Relaxed structures: I-42d CdSnAs2(100) on C2/m Ga2O3(100)

1 cell of CdSnAs2(100) on 4 of Ga2O3(100), with [010] along [010]; the film is strained by −0.7% and −3.1% in the plane and +2.4% along its normal. The learned potential PET-MAD placed the film on the substrate, for up to three pairs of terminations. DFT then relaxed up to 6 Å on each side of the interface, with the rest of the substrate held and the rest of the film rigid, and the same atoms of each slab alone.

The interface (32 As, 16 Cd, 64 Ga, 96 O and 16 Sn atoms), relaxed in r2SCAN+rVV10:
224
Lattice="6.0793 0 0 0 11.6139 0 0 0 64" pbc="T T F"
O 1.518 1.219 7.32
O 4.557 1.219 7.32
O 1.52 4.522 7.338
O 4.559 4.522 7.338
O 1.518 7.026 7.32
O 4.557 7.026 7.32
O 1.52 10.329 7.338
O 4.559 10.329 7.338
Ga 3.038 5.777 7.597
Ga 6.077 5.777 7.597
Ga 3.038 11.584 7.597
Ga 6.077 11.584 7.597
Ga 1.519 2.866 8.197
Ga 4.559 2.866 8.197
Ga 1.519 8.673 8.197
Ga 4.559 8.673 8.197
O -0.001 2.855 9.259
O 3.039 2.855 9.259
O -0.001 8.661 9.259
O 3.039 8.661 9.259
O 0 5.8 9.487
O 3.04 5.8 9.487
O 0 11.607 9.487
O 3.04 11.607 9.487
Ga 1.52 5.769 10.502
Ga 4.559 5.769 10.502
Ga 1.52 11.575 10.502
Ga 4.559 11.575 10.502
Ga 3.038 2.958 11.208
Ga 6.077 2.958 11.208
Ga 3.038 8.765 11.208
Ga 6.077 8.765 11.208
O 1.518 4.153 11.343
O 4.558 4.153 11.343
O 1.518 9.96 11.343
O 4.558 9.96 11.343
O 1.519 1.573 11.412
O 4.559 1.573 11.412
O 1.519 7.38 11.412
O 4.559 7.38 11.412
O 0 2.749 13.231
O 3.04 2.749 13.231
O 0 8.556 13.231
O 3.04 8.556 13.231
O 0 0.141 13.319
O 3.04 0.141 13.319
O 0 5.948 13.319
O 3.04 5.948 13.319
Ga 1.52 1.353 13.399
Ga 4.559 1.353 13.399
Ga 1.52 7.16 13.399
Ga 4.559 7.16 13.399
Ga 0 4.341 14.207
Ga 3.04 4.341 14.207
Ga 0 10.148 14.207
Ga 3.04 10.148 14.207
O 1.52 4.299 15.246
O 4.559 4.299 15.246
O 1.52 10.106 15.246
O 4.559 10.106 15.246
O 1.52 1.485 15.33
O 4.559 1.485 15.33
O 1.52 7.292 15.33
O 4.559 7.292 15.33
Ga 0 1.442 16.368
Ga 3.04 1.442 16.368
Ga 0 7.249 16.368
Ga 3.04 7.249 16.368
Ga 1.52 4.431 17.176
Ga 4.559 4.431 17.176
Ga 1.52 10.237 17.176
Ga 4.559 10.237 17.176
O 0 3.035 17.344
O 3.04 3.035 17.344
O 0 5.643 17.256
O 3.04 5.643 17.256
O 0 8.842 17.344
O 3.04 8.842 17.344
O 0 11.45 17.256
O 3.04 11.45 17.256
O 1.52 4.206 19.173
O 4.559 4.206 19.173
O 1.52 10.013 19.173
O 4.559 10.013 19.173
O 1.52 1.599 19.261
O 4.559 1.599 19.261
Ga 0 2.811 19.341
Ga 3.04 2.811 19.341
O 1.52 7.406 19.261
O 4.559 7.406 19.261
Ga 0 8.618 19.341
Ga 3.04 8.618 19.341
Ga 1.52 5.799 20.148
Ga 4.559 5.799 20.148
Ga 1.52 11.606 20.148
Ga 4.559 11.606 20.148
O 0 5.756 21.187
O 3.04 5.756 21.187
O 0 11.563 21.187
O 3.04 11.563 21.187
O 0 2.942 21.271
O 3.04 2.942 21.271
O 0 8.749 21.271
O 3.04 8.749 21.271
Ga 1.52 2.9 22.31
Ga 4.559 2.9 22.31
Ga 1.52 8.707 22.31
Ga 4.559 8.707 22.31
Ga 0 0.081 23.117
Ga 3.04 0.081 23.117
Ga 0 5.888 23.117
Ga 3.04 5.888 23.117
O 1.52 1.293 23.197
O 4.559 1.293 23.197
O 1.52 7.1 23.197
O 4.559 7.1 23.197
O 1.52 4.492 23.285
O 4.559 4.492 23.285
O 1.52 10.299 23.285
O 4.559 10.299 23.285
O 3.038 5.664 25.107
O 6.078 5.664 25.105
O 3.046 11.471 25.113
O 6.072 11.47 25.105
O 3.043 3.081 25.193
O 6.068 3.086 25.177
O 0 8.88 25.151
O 3.042 8.884 25.168
Ga 1.516 4.27 25.299
Ga 4.556 4.282 25.302
Ga 1.518 10.083 25.282
Ga 4.563 10.083 25.287
Ga 3.059 1.464 26.05
Ga 6.052 1.469 26.025
Ga 0.001 7.277 26.012
Ga 3.041 7.274 26.016
O 1.506 1.454 27.004
O 1.519 7.241 27.038
O 4.562 7.241 27.038
O 4.566 1.454 27.088
O 1.507 4.404 27.246
O 1.509 10.141 27.214
O 4.575 10.152 27.23
O 4.553 4.401 27.258
Ga 3.036 10.15 28.249
Ga 3.026 4.37 28.305
Ga 6.073 4.366 28.313
Ga 0.009 10.167 28.296
Ga 1.507 1.468 28.878
Ga 1.52 7.261 28.922
Ga 4.56 7.261 28.924
O 3.009 0.205 29.035
Ga 4.556 1.453 29.04
O 0.037 0.189 29.16
O 0.011 2.728 29.19
O 2.996 2.732 29.174
O 3.036 6.012 29.212
O 6.076 6.009 29.222
O 0.004 8.521 29.191
O 3.044 8.521 29.171
As 4.263 1.031 31.726
As 2.433 10.905 31.718
Sn 0.258 0.163 33.236
Sn 3.655 9.009 33.194
Cd 3.546 2.875 33.389
Cd 5.653 6.996 33.392
As 1.791 7.737 34.588
As 1.518 1.931 34.696
As 4.713 4.835 34.659
As 4.821 10.536 34.952
Cd 3.113 0.46 36.234
Sn 3.13 6.224 36.244
Sn 0.103 3.374 36.287
Cd 0.291 9.01 36.334
As 4.708 1.875 37.836
As 1.65 4.779 37.797
As 4.668 7.685 37.838
As 1.647 10.588 37.876
Sn 0.129 0.431 39.402
Cd 3.169 3.335 39.403
Cd 0.129 6.219 39.401
Sn 3.167 9.128 39.401
As 4.689 10.585 40.929
As 1.629 1.878 40.971
As 4.687 4.781 41.008
As 1.669 7.682 40.968
Cd 3.169 0.412 42.534
Sn 0.127 3.321 42.533
Sn 3.169 6.238 42.535
Cd 0.129 9.142 42.535
As 4.708 1.875 44.101
As 1.65 4.779 44.062
As 4.668 7.685 44.103
As 1.647 10.588 44.141
Sn 0.129 0.431 45.667
Cd 3.169 3.335 45.667
Cd 0.129 6.219 45.666
Sn 3.167 9.128 45.666
As 1.629 1.878 47.236
As 1.669 7.682 47.233
As 4.689 10.585 47.194
As 4.687 4.781 47.273
Cd 3.169 0.412 48.798
Sn 0.127 3.321 48.798
Sn 3.169 6.238 48.799
Cd 0.129 9.142 48.8
As 1.65 4.779 50.326
As 4.708 1.875 50.365
As 4.668 7.685 50.368
As 1.647 10.588 50.406
Cd 3.083 3.281 51.864
Sn 3.182 9.166 51.932
Sn 0.188 0.437 51.968
Cd 0.209 6.294 51.95
As 4.575 4.814 53.297
As 4.708 10.601 53.542
As 1.513 2.019 53.577
As 1.78 7.727 53.553
Cd 3.751 1.202 54.636
Cd 5.778 8.565 54.865
Sn 5.728 3.243 55.017
Sn 3.091 6.025 55.074
As 0.864 5.093 56.56
As 5.157 6.804 56.69

The strained slab of I-42d CdSnAs2(100) alone (32 As, 16 Cd and 16 Sn atoms), relaxed in r2SCAN+rVV10:
64
Lattice="6.0793 0 0 0 11.6139 0 0 0 38.4" pbc="T T F"
As 4.223 0.978 6.633
As 2.413 10.899 6.765
Sn 0.198 0.195 8.258
Sn 3.637 9.012 8.287
Cd 3.586 2.727 8.453
Cd 5.622 6.982 8.634
As 1.776 7.775 9.727
As 1.496 1.91 9.768
As 4.652 4.771 9.754
As 4.798 10.568 10.012
Cd 3.08 0.453 11.332
Sn 3.103 6.209 11.344
Sn 0.09 3.354 11.377
Cd 0.227 9.042 11.437
As 4.692 1.855 12.935
As 1.634 4.759 12.896
As 4.652 7.665 12.938
As 1.631 10.569 12.975
Sn 0.113 0.412 14.501
Cd 3.153 3.315 14.502
Cd 0.113 6.199 14.5
Sn 3.151 9.109 14.5
As 4.673 10.566 16.028
As 1.613 1.858 16.07
As 4.671 4.762 16.108
As 1.653 7.662 16.067
Cd 3.153 0.393 17.633
Sn 0.111 3.302 17.632
Sn 3.153 6.219 17.634
Cd 0.113 9.122 17.634
As 4.692 1.855 19.2
As 1.634 4.759 19.161
As 4.652 7.665 19.202
As 1.631 10.569 19.24
Sn 0.113 0.412 20.766
Cd 3.153 3.315 20.766
Cd 0.113 6.199 20.765
Sn 3.151 9.109 20.765
As 1.613 1.858 22.335
As 1.653 7.662 22.332
As 4.673 10.566 22.293
As 4.671 4.762 22.372
Cd 3.153 0.393 23.898
Sn 0.111 3.302 23.897
Sn 3.153 6.219 23.898
Cd 0.113 9.122 23.899
As 1.634 4.759 25.425
As 4.692 1.855 25.464
As 4.652 7.665 25.467
As 1.631 10.569 25.505
Cd 3.067 3.261 26.962
Cd 0.193 6.274 27.049
Sn 3.166 9.147 27.032
Sn 0.172 0.418 27.067
As 4.559 4.794 28.396
As 4.692 10.581 28.641
As 1.497 1.999 28.676
As 1.764 7.708 28.652
Cd 3.735 1.182 29.735
Cd 5.762 8.545 29.965
Sn 5.712 3.223 30.116
Sn 3.075 6.005 30.173
As 0.848 5.074 31.659
As 5.141 6.784 31.789
